Relaxed point defects in PbSnO3 (R-3)

Each is one defect in a periodic cell, named by the atoms that it adds and removes. Nearby atoms may have rearranged, and its site needn't be the most stable one. Unless it was free, the lattice is the bulk crystal's, which may come from another functional.

Sn in place of one O atom (O35Pb12Sn13, charge -1, atomic moments summing to 0.6 μB), loosely relaxed in r2SCAN+rVV10:
60
Lattice="-2.7173 -7.8443 6.4076 -8.152 1.5689 6.4076 -8.152 -1.5689 -6.4076" pbc="T T T"
Pb -9.024 -1.736 -4.043
Pb -7.98 -4.771 -2.073
O -12.371 -2.844 -1.43
O -10.025 -4.698 -1.091
O -4.56 -1.617 -1.092
O -9.825 -1.588 -1.013
O -7.238 -3.017 -0.876
Sn -13.594 -1.645 -0.292
Sn -2.726 -1.577 -0.205
Sn -10.822 -3.11 -0.053
Sn -10.812 -6.274 0.042
Sn -5.444 -3.068 0.105
Sn -8.162 -1.512 0.208
O -14.427 -3.521 0.286
O -11.662 -4.679 1.033
O -11.899 -7.692 1.093
O -3.636 -2.922 1.089
O -11.857 -1.759 1.058
O -3.25 -0.01 1.071
O -9.188 -6.358 1.274
O -9.212 -2.921 1.276
O -6.382 -1.638 1.281
O -8.845 0.093 1.324
O -6.066 -4.587 1.384
Pb -13.693 -4.64 2.018
Sn -14.235 -0.647 2.159
Pb -5.272 0.102 2.254
Pb -8.169 -4.644 2.381
Pb -10.894 -0.125 2.381
Pb -8.349 -7.732 4.121
Pb -11.092 -3.321 4.114
Pb -5.393 -3.121 4.122
Pb -13.551 -7.674 4.275
O -7.654 -3.29 4.836
O -7.154 -0.216 4.833
O -10.026 -1.486 5.011
O -4.707 -7.843 5.081
O -7.107 -6.114 5.211
O -9.919 -4.931 5.237
O -4.326 -4.853 5.186
O -15.54 -7.746 5.251
O -10.213 -7.841 5.403
O -17.961 -6.165 5.419
O -12.955 -3.112 5.398
O -12.621 -6.022 5.458
O -15.333 -4.835 5.624
Sn -8.182 -1.632 5.954
Sn -5.377 -6.259 6.263
Sn -8.141 -4.711 6.289
Sn -10.871 -6.236 6.512
Sn -16.291 -6.354 6.716
Sn -13.575 -4.634 6.676
O -9.082 -0.221 7.174
O -8.844 -3.078 7.304
O -6.41 -4.861 7.417
O -9.081 -6.078 7.533
O -11.732 -4.715 7.634
O -14.457 -6.075 7.808
Pb -10.675 -2.967 8.616
Pb -10.823 -6.095 10.446
